Relaxed surfaces of NiAlGaO4 (P4122)

Miller indices refer to the conventional cell with roughly a = 5.8 Å, c = 8.2 Å. A slab's termination, or an adsorbate's site, needn't be the most stable one. Unless it was free, the lattice is the bulk crystal's, which may come from another functional.

A (110) slab (16 Al, 16 Ga, 16 Ni and 64 O atoms), relaxed in r2SCAN:
112
Lattice="8.0909 0 0 0 8.1551 0 0 0 30.3537" pbc="T T F"
Ga 5.757 0.422 7.684
O 7.529 0.948 7.713
O 4.185 1.247 7.844
O 6.049 6.844 7.904
O 2.001 7.196 7.864
Ni 2.155 0.919 8.032
O 5.897 3.22 8.024
O 4.185 4.943 8.028
Ni 0.073 7.041 8.016
O 2.282 2.855 8.169
Al 4.055 3.128 8.203
Al 6.037 5.033 8.219
O 7.843 5.119 8.204
Ga 3.003 6.081 8.911
Ga 7.135 2.237 9.001
O 1.995 1.114 10.035
Al 2.034 3.032 9.998
O 3.963 3.03 10.048
O 1.932 4.962 10.017
Al 0.041 5.111 10.01
O 0.004 7.01 10.041
Ni 4.025 0.998 10.071
O 6.084 1.017 10.115
O 0.153 3.179 10.072
O 6.158 5.074 10.068
Ni 6.077 7.098 10.075
O 4.034 7.134 10.154
Ga 1.01 8.132 11.108
Ga 5.048 4.061 11.15
O 2.05 3.045 11.931
O -0.001 5.084 11.935
O 4.17 0.881 12.089
Al 6.076 1.013 12.068
O 6.068 2.881 12.127
Ni 0.021 3.057 12.106
Ni 2.028 5.074 12.076
O 4.056 5.242 12.14
Al 4.038 7.111 12.063
O 5.952 7.251 12.09
O 7.968 0.997 12.205
O 2.146 7.13 12.21
Ga 3.029 2 13.103
Ga 7.094 6.126 13.099
O 6.191 0.99 14.005
O 3.927 7.138 14.004
O 1.903 0.882 14.114
Al -0.001 1.015 14.141
O 0.033 2.899 14.125
Ni 6.077 3.04 14.138
Ni 4.044 5.086 14.142
O 1.997 5.224 14.116
Al 2.028 7.107 14.138
O 0.124 7.246 14.116
O 4.024 3.053 14.267
O 6.102 5.072 14.264
Ga 5.057 8.142 15.117
Ga 1.019 4.064 15.181
O 8.066 0.994 16.034
O 2.052 7.13 16.03
Ni 2.032 1.009 16.155
O 4.079 1.147 16.181
Al 4.048 3.03 16.159
O 5.953 3.168 16.182
O 4.173 4.959 16.184
Al 6.077 5.093 16.156
O 6.043 6.977 16.172
Ni 8.09 7.118 16.159
O 2.149 3.061 16.293
O 7.976 5.067 16.292
Ga 7.073 2.049 17.199
Ga 3.047 6.078 17.194
O 3.93 3.053 18.087
O 6.199 5.075 18.092
Ni 4.049 0.996 18.221
O 2.021 1.165 18.157
Al 2.038 3.034 18.235
O 0.125 3.174 18.207
O 1.907 4.959 18.209
Al 0 5.091 18.229
O 0.008 6.959 18.17
Ni 6.056 7.134 18.192
O 6.077 1.007 18.363
O 4.027 7.123 18.367
Ga 1.028 8.139 19.147
Ga 5.067 4.055 19.189
O 2.042 3.057 20.144
O 8.009 0.997 20.229
Ni 8.09 3.021 20.223
Ni 2.052 5.076 20.227
O 8.083 5.095 20.182
O 2.113 7.108 20.249
O 5.923 7.257 20.225
O 4.144 0.885 20.281
Al 6.035 1.034 20.287
O 6.073 2.933 20.256
O 4.081 5.191 20.262
Al 4.042 7.11 20.299
Ga 7.031 6.315 21.297
Ga 3.073 2.003 21.386
Al 0.039 0.956 22.078
O 6.324 1.042 22.093
O 3.794 6.933 22.128
Al 2.021 7.206 22.095
O 1.891 0.866 22.27
Ni 6.004 2.964 22.281
Ni 3.921 4.997 22.266
O 0.179 7.298 22.273
O 0.027 2.767 22.393
O 4.076 3.119 22.433
O 1.891 5.325 22.453
Ga 0.319 4.5 22.614
O 6.639 5.026 22.585

A (110) slab (16 Al, 16 Ga, 16 Ni and 64 O atoms, net moment 2 μB), relaxed in r2SCAN with the first 52 atoms held:
112
Lattice="8.0909 0 0 0 8.1551 0 0 0 29.3942" pbc="T T F"
Ni 4.045 1.013 11.185
O 1.997 1.16 11.182
Al 2.023 3.046 11.203
O 0.119 3.182 11.184
O 1.903 4.974 11.184
Al 0 5.109 11.203
O 0.026 6.996 11.182
Ni 6.068 7.142 11.185
O 6.094 1.011 11.331
O 4.02 7.145 11.331
Ga 1.011 0 12.242
Ga 5.057 4.078 12.179
O 2.048 3.067 13.09
O 8.065 5.088 13.09
O 4.165 0.896 13.237
Al 6.068 1.032 13.217
O 6.043 2.918 13.239
Ni 0 3.064 13.236
Ni 2.023 5.091 13.236
O 4.071 5.237 13.239
Al 4.045 7.123 13.217
O 5.949 7.259 13.237
O 7.972 1.012 13.353
O 2.142 7.143 13.353
Ga 3.034 2.007 14.249
Ga 7.08 6.148 14.249
O 6.187 1.012 15.145
O 3.926 7.143 15.145
O 1.903 0.896 15.262
Al 0 1.032 15.281
O 0.026 2.918 15.26
Ni 6.068 3.064 15.262
Ni 4.045 5.091 15.262
O 1.997 5.237 15.26
Al 2.023 7.123 15.281
O 0.119 7.259 15.262
O 4.02 3.067 15.409
O 6.094 5.088 15.409
Ga 5.057 0 16.256
Ga 1.011 4.078 16.32
O 8.065 1.011 17.167
O 2.048 7.145 17.167
Ni 2.023 1.013 17.313
O 4.071 1.16 17.316
Al 4.045 3.046 17.295
O 5.949 3.182 17.314
O 4.165 4.974 17.314
Al 6.068 5.109 17.295
O 6.043 6.996 17.316
Ni 0 7.142 17.313
O 2.142 3.065 17.431
O 7.972 5.09 17.431
O 6.215 1.144 7.068
O 7.984 2.917 7.121
O 2.129 5.238 7.121
O 3.898 7.011 7.068
O 1.799 0.788 7.173
Ni 6.069 3.056 7.213
Ni 4.045 5.099 7.213
O 0.224 7.367 7.173
Al 8.038 1.076 7.31
O 4.206 3.242 7.277
O 5.908 4.913 7.277
Al 2.076 7.079 7.31
Ga 5.057 0 8
Ga 1.011 4.078 8.061
Ni 2.034 1.018 9.12
O 8.084 1.009 9.134
O 4.067 1.162 9.124
Al 4.041 3.037 9.139
Al 6.073 5.118 9.139
O 6.046 6.993 9.124
O 2.03 7.146 9.134
Ni 8.08 7.137 9.12
O 2.142 3.069 9.233
O 5.952 3.176 9.221
O 4.162 4.979 9.221
O 7.972 5.086 9.233
Ga 7.077 2.078 10.217
Ga 3.037 6.077 10.217
O 3.92 3.062 11.07
O 6.193 5.094 11.07
Ga 7.094 2.088 18.299
Ga 3.019 6.067 18.299
O 3.924 3.074 19.245
O 6.189 5.082 19.245
Ni 4.029 1.023 19.326
O 0.118 3.18 19.343
O 1.905 4.975 19.343
Ni 6.084 7.132 19.326
O 6.066 1 19.38
O 1.994 1.165 19.356
Al 2.025 3.043 19.376
Al 8.088 5.112 19.376
O 0.029 6.99 19.356
O 4.047 7.155 19.38
Ga 5.057 4.078 20.41
Ga 1.011 0 20.472
Al 6.105 1.059 21.193
Al 4.009 7.096 21.193
O 2.003 3.115 21.274
O 0.02 5.04 21.274
O 4.207 0.853 21.398
O 6.037 2.874 21.423
Ni 8.039 3.003 21.363
Ni 2.074 5.152 21.363
O 4.076 5.281 21.423
O 5.907 7.303 21.398
O 7.904 1.011 21.481
O 2.21 7.144 21.481
Ga 3.055 2.026 22.465
Ga 7.059 6.129 22.465

A (001) slab (16 Al, 16 Ga, 16 Ni and 64 O atoms), relaxed in r2SCAN:
112
Lattice="8.1551 0 0 0 8.1551 0 0 0 30.1618" pbc="T T F"
Ga 2.63 7.426 7.732
O 0.898 6.944 7.787
O 1.093 3.299 7.875
O 2.896 5.446 7.904
O 4.973 7.353 7.854
O 6.962 0.987 8.004
O 4.892 2.801 7.961
Ni 3.022 3.057 7.973
Ni 7.067 7.169 8.03
O 3.15 0.98 8.074
Al 0.944 5.071 8.143
Al 5.165 1.056 8.16
O 7.305 5.224 8.18
Ga 8.152 2.121 8.846
Ga 4.289 6.058 9.015
O 1.136 1.023 9.945
O 4.934 1 9.991
Al 3.012 1.071 10.039
O 3.046 2.94 10.026
Ni 5.102 3.04 9.961
O 0.938 5.137 9.988
Al 7.137 5.084 9.984
Ni 0.945 7.17 10.04
O 3.044 7.252 10.049
O 7.168 3.168 10.114
O 5.269 5.026 10.065
O 7.105 7.014 10.074
Ga 6.08 0.013 11.084
Ga 2.016 4.073 11.068
O 3.042 0.892 11.919
O 7.147 4.967 11.92
Ni 0.999 1.022 12.028
O 7.148 1.165 12.044
Al 7.125 3.045 12.018
O 3.077 5.246 12.029
Al 3.035 7.122 12.035
O 5.238 3.059 12.061
Ni 5.101 5.076 12.077
O 1.153 7.152 12.059
O 0.897 3.06 12.172
O 4.95 7.136 12.168
Ga 8.147 6.079 13.049
Ga 4.077 2.008 13.05
O 7.255 3.068 13.946
O 3.169 7.146 13.947
O 2.914 3.068 14.036
O 6.985 7.144 14.031
Ni 7.138 1.019 14.076
O 1.005 1.161 14.09
Al 1.022 3.044 14.069
Ni 3.059 5.095 14.077
O 5.079 5.238 14.109
Al 5.096 7.122 14.073
O 5.082 0.894 14.186
O 1.008 4.975 14.185
Ga 2.068 0.008 15.079
Ga 6.146 4.071 15.081
O 1.004 3.185 15.974
O 5.086 7.259 15.975
Al 5.1 1.035 16.091
O 6.991 1.012 16.124
O 5.083 2.918 16.07
Ni 3.06 3.061 16.084
Al 1.018 5.112 16.087
O 2.908 5.09 16.128
O 1.002 6.997 16.051
Ni 7.136 7.14 16.082
O 3.177 1.011 16.214
O 7.247 5.089 16.213
Ga 0 2.071 17.11
Ga 4.07 6.156 17.111
O 4.975 1.02 17.988
O 0.872 5.099 17.992
O 1.16 1.021 18.098
Al 3.047 1.034 18.142
O 3.07 2.914 18.116
Ni 5.077 3.058 18.131
O 5.23 5.083 18.101
Al 7.112 5.113 18.125
O 7.155 6.989 18.13
Ni 1.023 7.159 18.083
O 7.12 3.187 18.241
O 3.069 7.268 18.24
Ga 6.093 0.006 19.092
Ga 2.003 4.067 19.076
O 3.091 0.912 20.046
O 7.124 1.14 20.134
Al 7.09 3.009 20.121
O 7.122 4.983 20.111
Ni 5.023 5.065 20.12
O 3.027 5.221 20.086
O 1.191 7.208 20.095
Ni 1.024 1.04 20.199
O 0.857 3.08 20.169
O 5.213 3.057 20.215
O 5.015 7.097 20.172
Al 3.059 7.151 20.176
Ga 0.212 6.177 21.145
Ga 4.074 1.959 21.314
Al 1.087 3.024 22
O 3.227 7.011 21.98
Al 5.021 7.163 22.017
O 7.228 3.1 22.086
Ni 2.99 5.066 22.13
Ni 7.099 1.023 22.186
O 0.814 1.279 22.199
O 2.884 3.093 22.156
O 5.171 0.781 22.284
O 0.896 4.882 22.305
O 6.973 6.788 22.256
Ga 6.707 4.809 22.428
O 4.976 5.291 22.373

A (112) slab (16 Al, 16 Ga, 16 Ni and 64 O atoms), relaxed in r2SCAN:
112
Lattice="8.1551 0 0 0 11.4877 0 0 0 25.6286" pbc="T T F"
O 5.289 7.955 7.022
O 0.583 7.983 7.143
O 1.159 10.816 7.323
Ni 3.115 10.954 7.29
O 4.837 0.433 7.435
Al 6.969 7.977 7.382
Al 1.036 9.302 8.329
Ni 1.094 6.542 8.446
O 7.179 6.49 8.415
Ga 4.102 7.815 8.391
O 2.948 9.303 8.414
Ga 4.09 1.924 8.521
O 3.102 3.528 8.482
O 3.039 6.319 8.517
O 7.132 9.421 8.457
Ga 6.048 10.969 8.497
O 7.324 0.793 8.641
Ni 1.158 3.502 8.62
O 7.324 3.493 8.58
Al 0.91 0.465 8.701
O 2.694 0.752 8.707
Ga 6.41 4.97 8.91
Al 3.103 4.965 9.765
O 0.993 7.979 9.822
O 0.888 2.023 9.887
O 5.288 2.113 9.915
Al 7.147 2.119 9.878
O 1.183 5.012 9.87
O 0.995 10.609 9.902
O 4.986 5.055 10.009
Ni 7.153 7.928 9.992
Ni 3.021 10.669 9.991
O 5.107 7.848 10.107
O 5.043 10.629 10.055
O 3.068 3.639 11.224
O 7.154 3.388 11.338
O 3.19 6.307 11.268
O 7.009 6.363 11.296
Ga 2.07 7.815 11.338
Ni 5.098 0.662 11.381
O 7.147 0.837 11.379
Ga 2.039 2.104 11.385
Ni 5.083 3.532 11.385
Ga 0.058 4.944 11.399
Al 5.089 6.418 11.387
Al 5.096 9.282 11.354
Ga 8.122 10.721 11.429
O 3.068 0.568 11.523
O 3.181 9.324 11.502
O 6.972 9.279 11.463
O 5.097 5.089 12.741
O 5.108 7.821 12.653
O 4.973 10.598 12.749
O 5.242 2.119 12.786
Al 7.132 2.085 12.794
Ni 3.067 4.963 12.783
Ni 7.145 7.815 12.845
O 1.164 10.659 12.842
Al 3.054 10.692 12.833
O 0.895 2.179 12.878
O 1.019 7.689 12.887
O 1.03 4.956 12.975
O 7.146 0.722 14.105
O 7.259 3.453 14.126
O 3.069 0.453 14.248
Ni 1.021 0.627 14.246
Ga 4.044 2.057 14.199
O 2.894 3.498 14.165
Al 1.012 6.36 14.241
Ga 4.136 7.834 14.229
Ni 1.005 9.245 14.243
Ga 6.117 10.674 14.243
Al 1.018 3.495 14.274
Ga 6.147 4.962 14.29
O 2.931 6.415 14.332
O 3.076 9.39 14.29
O 7.267 6.47 14.36
O 7.146 9.138 14.404
O 1.03 4.93 15.522
O 0.965 2.148 15.573
Ni 7.099 2.109 15.637
Ni 3.076 4.849 15.636
O 0.908 7.722 15.619
O 5.073 2.168 15.726
O 1.21 10.664 15.712
Al 3.07 10.659 15.75
O 4.966 10.754 15.74
O 5.071 4.799 15.807
O 5.26 7.766 15.758
Al 7.18 7.812 15.863
Ga 2.332 7.808 16.718
O 6.772 0.538 16.921
Al 4.987 0.824 16.927
O 3.246 0.497 16.987
O 3.247 9.284 17.048
Ni 5.235 9.276 17.008
Ga 1.971 1.808 17.131
O 7.116 6.458 17.111
O 7.179 9.249 17.145
Ga 0.012 10.853 17.107
O 3.055 3.356 17.171
O 7.025 3.474 17.214
Ga 0.025 4.962 17.237
Ni 5.172 6.236 17.182
O 3.101 6.287 17.213
Al 5.113 3.475 17.299
O 0.759 0.856 18.193
Al 2.891 4.8 18.246
Ni 7.192 1.823 18.338
O 5.237 1.961 18.305
O 4.661 4.794 18.485
O 1.211 4.823 18.606

A (100) slab (16 Al, 16 Ga, 16 Ni and 64 O atoms), relaxed in r2SCAN:
112
Lattice="8.0909 0 0 0 11.5331 0 0 0 25.7238" pbc="T T F"
Ni 0.048 4.102 7.263
O 6.234 4.148 7.258
Ni 3.997 7.431 7.263
O 5.903 7.385 7.258
O 1.782 3.145 7.426
O 2.264 8.388 7.426
Ni 6.068 5.767 8.381
O 8.085 0.089 8.491
Ga 1.01 1.679 8.536
Ga 2.958 4.133 8.531
O 0.181 5.71 8.534
O 3.864 5.823 8.534
Ga 1.087 7.4 8.531
Ga 3.036 9.854 8.536
O 4.052 11.444 8.491
Ni 6.068 0 8.563
O 4.217 2.793 8.649
O 7.92 8.741 8.649
Al 5.963 3.116 8.708
Al 6.173 8.417 8.708
O 7.804 2.969 8.836
O 4.332 8.564 8.836
Al 4.011 1.352 9.812
O 5.922 1.505 9.813
O 6.215 10.028 9.813
Al 0.035 10.182 9.812
O 2.16 1.528 9.994
Al 0.005 4.42 10.045
O 6.174 4.363 10.016
Al 4.04 7.113 10.045
O 5.962 7.17 10.016
O 1.885 10.005 9.994
O 1.891 4.236 10.113
O 2.154 7.297 10.113
O 4.072 0.1 11.236
O 8.064 11.434 11.236
Ga 7.092 1.474 11.344
O 3.928 2.796 11.314
O 0.117 8.737 11.314
Ga 5.044 10.059 11.344
Ni 2.023 0 11.355
Al 2.041 2.895 11.445
O 0.119 2.981 11.378
O 0.011 5.678 11.391
O 4.035 5.855 11.391
Al 2.005 8.638 11.445
O 3.926 8.552 11.378
Ga 5.022 4.302 11.487
Ni 2.023 5.767 11.484
Ga 7.114 7.231 11.487
O 2.003 1.511 12.697
O 2.043 10.022 12.697
Ni 4.059 1.429 12.795
O 2.056 4.22 12.814
O 1.989 7.313 12.814
Ni 8.078 10.104 12.795
O 6.102 1.547 12.909
Ni 0.013 4.337 12.928
Ni 4.032 7.196 12.928
O 6.035 9.986 12.909
O 6.048 4.256 13.026
O 6.088 7.277 13.026
Ni 6.068 0 14.239
Ga 0.977 1.465 14.236
Ga 3.069 10.068 14.236
O 4.056 0.088 14.333
O 4.165 2.786 14.346
Al 6.086 2.872 14.278
Al 6.05 8.661 14.278
O 7.971 8.747 14.346
O 8.08 11.445 14.333
O 7.974 2.97 14.41
Ga 3.047 4.293 14.379
Ni 6.068 5.767 14.369
Ga 0.999 7.24 14.379
O 4.163 8.563 14.41
O 0.026 5.667 14.487
O 4.019 5.866 14.487
O 5.937 1.531 15.61
O 6.199 10.002 15.61
Al 4.05 1.346 15.679
O 2.128 1.403 15.707
O 6.205 4.238 15.729
O 5.931 7.295 15.729
O 1.917 10.13 15.707
Al 8.086 10.187 15.679
O 1.876 4.261 15.91
Al 8.056 4.415 15.911
Al 4.08 7.118 15.911
O 2.169 7.272 15.91
O 3.759 2.798 16.888
O 0.287 8.735 16.888
Al 1.917 2.65 17.015
Al 2.128 8.883 17.015
O 0.171 2.974 17.075
O 3.874 8.559 17.075
O 4.227 0.057 17.189
Ga 7.004 1.633 17.192
Ga 5.055 4.087 17.187
O 4.039 5.678 17.232
Ni 2.023 5.767 17.16
O 0.006 5.855 17.232
Ga 7.081 7.446 17.187
Ga 5.133 9.9 17.192
O 7.91 11.476 17.189
Ni 2.023 0 17.342
O 5.827 2.621 18.297
O 6.309 8.912 18.297
O 2.188 1.618 18.466
Ni 4.094 1.665 18.46
O 1.857 9.915 18.466
Ni 8.043 9.868 18.46
